Relaxed point defects in CdO (Fm-3m)

Each is one defect in a periodic cell, named by the atoms that it adds and removes. Nearby atoms may have rearranged, and its site needn't be the most stable one. Unless it was free, the lattice is the bulk crystal's, which may come from another functional.

One interstitial As atom (AsCd27O27, charge -3), loosely relaxed in r2SCAN:
55
Lattice="-7.0588 0 7.0588 0 7.0588 7.0588 -7.0588 7.0588 0" pbc="T T T"
Cd -4.654 4.656 0.175
Cd -4.674 2.333 2.342
O -2.314 2.313 2.315
Cd -2.335 4.672 2.341
O -4.684 4.681 2.394
O -7.042 7.042 2.353
Cd -0.177 4.657 4.649
Cd -4.656 0.177 4.65
Cd -2.342 2.34 4.672
O -4.686 2.393 4.683
O -6.922 4.695 4.703
Cd -4.668 4.662 4.665
O -2.395 4.682 4.682
O -4.697 6.911 4.704
O -9.381 7.126 4.697
Cd -7.06 7.055 4.678
O -7.129 9.378 4.7
Cd -9.045 4.791 4.784
Cd -4.799 9.03 4.795
O -4.694 4.691 6.92
O -7.042 2.337 7.038
O -7.022 7.022 7.018
O -2.339 7.042 7.038
Cd -11.739 9.368 7.013
O -9.386 9.383 7.027
Cd -9.369 11.737 7.01
O -9.372 4.695 7.129
Cd -7.05 4.671 7.062
Cd -4.672 7.046 7.063
O -11.716 7.087 7.094
Cd -9.403 7.06 7.064
Cd -7.063 9.403 7.065
O -4.697 9.37 7.132
O -7.087 11.717 7.092
Cd -4.748 4.75 9.053
O -11.748 9.239 9.236
O -9.24 11.748 9.232
O -7.111 4.685 9.373
Cd -11.735 7.016 9.379
O -9.38 7.028 9.383
Cd -7.054 7.051 9.399
O -4.685 7.108 9.373
Cd -14.056 9.382 9.384
Cd -9.429 9.427 9.429
O -7.033 9.379 9.385
Cd -7.018 11.734 9.377
Cd -9.381 14.057 9.382
As -11.314 11.323 11.349
Cd -9.377 7.019 11.733
O -7.097 7.095 11.704
O -9.251 9.245 11.742
Cd -7.024 9.375 11.734
O -12.362 12.362 12.35
Cd -9.386 9.385 14.054
Cd -14.061 14.061 14.056

One interstitial As atom (AsCd27O27, charge -1), loosely relaxed in r2SCAN:
55
Lattice="-7.0588 0 7.0588 0 7.0588 7.0588 -7.0588 7.0588 0" pbc="T T T"
O -2.474 2.375 2.33
Cd -0.348 2.397 2.278
O -4.684 4.584 2.328
Cd -4.67 6.714 2.287
O -7.198 6.914 2.344
O -4.7 2.356 4.651
Cd -9.389 4.727 4.688
O -7.063 4.686 4.709
Cd -4.715 4.682 4.728
O -2.353 4.706 4.698
Cd -2.394 7.05 4.708
O -9.426 7.052 4.709
Cd -7.032 7.084 4.676
Cd -9.43 9.402 4.726
Cd -7.067 11.724 4.708
O -4.716 6.912 4.817
O -7.201 9.402 4.817
Cd -4.611 9.506 5.066
Cd -4.735 2.323 6.885
O -7.067 2.357 6.986
Cd -7.048 4.718 7.042
O -4.74 4.766 7.004
O -11.759 7.049 6.992
Cd -9.399 7.069 7.043
O -2.361 7.07 7.049
O -9.351 9.38 7.001
O -7.05 11.757 7.048
O -9.427 4.688 7.071
O -7.072 7.043 7.066
Cd -4.721 7.04 7.061
Cd -7.078 9.396 7.06
Cd -9.456 11.721 7.091
Cd -7.073 14.103 7.083
O -4.69 9.429 7.184
O -11.146 10.022 8.821
Cd -9.389 4.73 9.421
O -7.073 4.759 9.411
Cd -4.734 4.9 9.434
O -9.363 7.044 9.41
Cd -7.065 7.052 9.421
O -4.71 7.121 9.407
Cd -9.214 9.381 9.436
O -6.995 9.405 9.406
Cd -4.725 9.391 9.433
Cd -7.082 11.741 9.412
O -9.354 11.823 9.427
Cd -9.431 14.096 9.414
As -12.172 9.011 9.866
O -7.075 7.042 11.778
Cd -4.719 7.065 11.764
O -9.323 9.422 11.777
Cd -7.051 9.396 11.762
O -11.755 11.852 11.779
Cd -9.383 9.402 14.093
Cd -11.774 11.794 14.095

One interstitial As atom (AsCd27O27, charge +1), loosely relaxed in r2SCAN:
55
Lattice="-7.0588 0 7.0588 0 7.0588 7.0588 -7.0588 7.0588 0" pbc="T T T"
O -2.389 2.338 2.359
Cd -0.195 2.607 2.427
O -4.694 4.491 2.39
Cd -2.236 4.628 2.43
O -7.192 6.799 2.41
As -5.557 7.906 2.779
O -4.924 7.291 4.504
O -4.72 2.403 4.731
Cd -2.416 2.418 4.748
Cd -9.409 4.737 4.682
Cd -4.748 4.738 4.684
O -2.418 4.812 4.695
O -9.447 7.091 4.659
Cd -7.046 2.377 4.762
O -7.081 4.73 4.774
Cd -7.223 7.085 4.811
O -7.169 9.558 4.868
O -11.77 7.11 6.813
Cd -9.296 7.158 6.931
Cd -4.761 11.68 6.932
O -4.698 4.772 6.997
Cd -4.694 7.082 7.022
O -2.379 7.088 7.001
Cd -7.046 0.031 7.075
Cd -9.403 2.385 7.07
O -7.059 2.389 7.136
Cd -4.7 2.381 7.081
Cd -7.054 4.735 7.07
Cd -2.342 4.734 7.061
O -9.483 4.817 7.15
O -7.003 7.078 7.066
O -9.426 9.432 7.07
O -4.688 9.386 7.054
Cd -7.065 9.457 7.108
O -7.036 11.821 7.072
Cd -11.111 6.442 8.802
O -7.006 4.793 9.421
Cd -4.654 4.761 9.374
Cd -6.965 7.095 9.424
O -4.676 7.067 9.368
Cd -2.366 7.051 9.373
Cd -4.698 9.349 9.421
Cd -9.305 9.431 9.433
O -7.026 9.413 9.433
Cd -7.04 11.679 9.435
O -9.393 11.793 9.392
O -9.169 7.087 9.458
O -11.485 9.592 9.456
Cd -9.408 7.137 11.746
Cd -4.722 7.109 11.679
O -11.757 11.833 11.723
Cd -7.082 4.805 11.811
O -7.071 7.108 11.791
O -9.4 9.464 11.83
Cd -11.757 9.603 11.847

One interstitial As atom (AsCd27O27, charge +3), loosely relaxed in r2SCAN:
55
Lattice="-7.0588 0 7.0588 0 7.0588 7.0588 -7.0588 7.0588 0" pbc="T T T"
Cd -7.06 7.058 0.016
O -2.485 2.338 2.398
O -4.724 4.564 2.4
Cd -2.33 4.723 2.409
O -7.183 6.935 2.485
As -5.832 8.258 2.967
O -4.905 7.324 4.219
O -6.783 9.192 4.2
Cd -4.711 0.04 4.714
Cd -7.021 2.349 4.715
Cd -2.404 2.358 4.712
Cd -9.39 4.729 4.695
O -7.035 4.672 4.741
Cd -4.702 4.656 4.712
O -2.33 4.726 4.683
O -9.447 7.085 4.741
O -4.702 2.359 4.753
Cd -7.229 6.889 4.889
O -7.018 2.344 7.017
Cd -7.019 4.772 7.035
O -4.691 4.762 7.006
O -11.771 7.102 7.01
Cd -9.345 7.1 7.033
O -2.379 7.088 7.006
O -9.353 9.427 7.005
Cd -2.384 9.408 7.035
O -7.028 11.74 7.007
Cd -4.71 11.73 7.03
O -9.402 4.719 7.144
Cd -2.332 4.727 7.058
O -6.985 7.131 7.074
Cd -4.68 7.065 7.109
Cd -11.732 9.445 7.077
Cd -7.052 9.438 7.114
O -4.745 9.373 7.085
Cd -7.48 2.795 9.074
Cd -11.319 6.617 9.061
Cd -4.662 4.791 9.421
O -7.01 4.867 9.439
O -9.255 7.11 9.437
Cd -6.989 7.131 9.448
O -4.684 7.07 9.426
Cd -2.394 7.053 9.423
O -7.049 9.433 9.427
Cd -9.332 9.456 9.422
Cd -7.067 11.721 9.425
O -9.391 11.786 9.399
Cd -4.746 9.368 9.45
O -11.597 9.589 9.546
Cd -7.024 4.786 11.764
Cd -9.338 7.094 11.762
O -7.037 7.084 11.806
O -9.338 9.427 11.796
O -11.751 11.841 11.794
Cd -11.549 9.63 11.966

One interstitial As atom (AsCd27O27, charge +5), relaxed in r2SCAN:
55
Lattice="-7.0588 0 7.0588 0 7.0588 7.0588 -7.0588 7.0588 0" pbc="T T T"
Cd -4.679 4.697 0.058
Cd -0.335 1.985 1.997
O -4.692 4.687 2.341
Cd -2.407 4.698 2.326
Cd -4.68 6.97 2.324
Cd -4.725 2.371 2.369
O -2.418 2.386 2.378
Cd -7.01 4.653 2.367
Cd -9.395 7.039 2.365
O -6.997 6.958 2.371
O -6.849 9.574 4.472
O -4.716 6.965 4.647
Cd -4.681 0.058 4.696
O -4.694 2.34 4.688
Cd -2.41 2.327 4.697
Cd -7.01 2.363 4.655
Cd -9.32 4.69 4.692
O -7.037 4.68 4.686
Cd -4.718 4.654 4.654
O -2.399 4.656 4.65
O -9.392 7.039 4.672
Cd -7.045 6.962 4.692
Cd -0.293 5.002 5.014
Cd -4.363 9.064 5.025
Cd -4.68 2.326 6.972
O -7.004 2.364 6.967
O -4.719 4.648 6.964
O -9.393 4.675 7.032
Cd -7.043 4.69 6.968
O -11.755 7.034 7.031
Cd -9.39 7.038 7.034
O -7.024 7.042 7.031
Cd -4.713 7.045 7.036
O -9.388 9.401 7.031
Cd -9.387 11.72 7.036
O -2.341 7.044 7.056
Cd -7.05 9.384 7.117
O -4.732 9.439 7.119
O -7.002 11.706 7.115
Cd -4.342 5.044 9.052
O -9.39 7.036 9.397
Cd -7.05 7.114 9.385
O -4.738 7.127 9.437
Cd -9.326 9.384 9.384
O -7.042 9.397 9.4
O -9.318 11.7 9.431
O -6.842 4.494 9.541
O -11.912 9.557 9.549
As -12.907 10.556 10.533
O -11.925 11.553 11.534
Cd -9.389 7.035 11.723
O -7.01 7.107 11.709
O -9.323 9.42 11.708
Cd -9.399 9.419 14.095
Cd -14.075 14.091 14.094

One interstitial As atom (AsCd27O27, atomic moments summing to 0.8 μB), loosely relaxed in r2SCAN:
55
Lattice="-7.0588 0 7.0588 0 7.0588 7.0588 -7.0588 7.0588 0" pbc="T T T"
Cd -7.052 7.065 0.041
Cd -4.532 6.622 2.232
Cd -0.408 2.504 2.277
O -2.499 2.366 2.354
O -4.699 4.547 2.357
O -7.164 6.967 2.377
O -4.715 2.349 4.653
Cd -9.401 4.718 4.685
O -7.068 4.69 4.708
Cd -4.717 4.71 4.723
O -2.36 4.708 4.685
O -9.427 7.051 4.704
Cd -7.042 7.081 4.695
Cd -2.369 7.053 4.719
Cd -9.42 9.404 4.728
Cd -7.073 11.757 4.725
O -4.698 7.001 4.851
O -7.138 9.432 4.85
Cd -4.702 9.432 5.012
Cd -4.702 2.354 6.856
O -7.08 2.373 7.002
Cd -7.047 4.735 7.033
O -4.719 4.744 7.002
O -11.743 7.032 6.977
Cd -9.377 7.069 7.027
O -9.371 9.397 7.007
O -9.429 4.691 7.078
Cd -4.704 7.039 7.093
O -7.058 7.055 7.063
O -2.34 7.079 7.063
Cd -7.079 9.413 7.094
Cd -9.426 11.751 7.079
O -7.039 11.78 7.067
O -4.695 9.426 7.164
O -11.197 9.977 8.901
Cd -9.388 4.719 9.419
O -7.066 4.781 9.41
Cd -4.723 4.906 9.421
O -9.319 7.042 9.405
Cd -7.045 7.067 9.423
O -4.703 7.109 9.426
Cd -9.205 9.393 9.419
O -7.006 9.414 9.43
Cd -4.74 9.373 9.435
O -9.357 11.818 9.417
Cd -7.072 11.768 9.42
Cd -9.414 14.104 9.417
As -12.267 8.88 9.73
O -7.062 7.06 11.786
O -9.433 9.418 11.755
Cd -7.077 9.405 11.772
O -11.762 11.747 11.751
Cd -11.772 14.101 11.764
Cd -9.417 9.403 14.083
Cd -11.774 11.755 14.076

One interstitial As atom (AsCd27O27, charge +4, atomic moments summing to 0.7 μB), relaxed in r2SCAN:
55
Lattice="-7.0588 0 7.0588 0 7.0588 7.0588 -7.0588 7.0588 0" pbc="T T T"
O -2.412 2.338 2.372
O -4.72 4.642 2.372
O -6.869 7.249 2.503
As -5.865 8.251 3.493
O -4.872 7.26 4.501
O -6.857 9.245 4.5
O -7.001 4.643 4.649
O -4.689 2.368 4.683
Cd -2.403 2.379 4.694
Cd -4.679 4.653 4.694
O -2.334 4.725 4.675
O -9.47 7.115 4.652
Cd -7.372 6.74 5.017
O -7.002 2.333 6.955
Cd -4.678 2.38 6.971
O -9.391 4.723 7.038
Cd -7.015 4.725 7.037
O -4.699 4.726 7.038
Cd -2.334 4.726 7.038
O -11.781 7.114 6.956
Cd -9.392 7.103 7.038
O -2.336 7.088 7.039
O -9.391 9.421 7.038
O -7.027 11.782 7.038
O -7.005 7.114 7.116
Cd -4.679 7.069 7.107
Cd -7.048 9.438 7.107
O -4.722 9.394 7.116
Cd -7.376 2.708 9.049
Cd -11.413 6.738 9.053
Cd -9.393 4.725 9.417
O -7.008 4.805 9.431
Cd -4.677 4.793 9.382
O -9.316 7.11 9.43
Cd -7.006 7.113 9.425
O -4.688 7.078 9.394
Cd -2.401 7.068 9.383
Cd -9.327 9.44 9.382
O -7.04 9.428 9.393
Cd -4.722 9.395 9.426
Cd -7.049 11.713 9.382
O -9.393 11.783 9.4
O -11.922 9.257 9.562
O -7.039 7.078 11.741
Cd -4.721 7.112 11.71
O -9.317 9.39 11.708
Cd -7.006 9.395 11.709
Cd -9.391 11.782 11.718
O -11.784 11.862 11.711
Cd -7.048 4.793 11.754
Cd -9.326 7.069 11.753
Cd -11.414 9.763 12.076
Cd -7.049 7.068 14.029
Cd -9.392 9.404 14.097
Cd -11.769 11.783 14.098
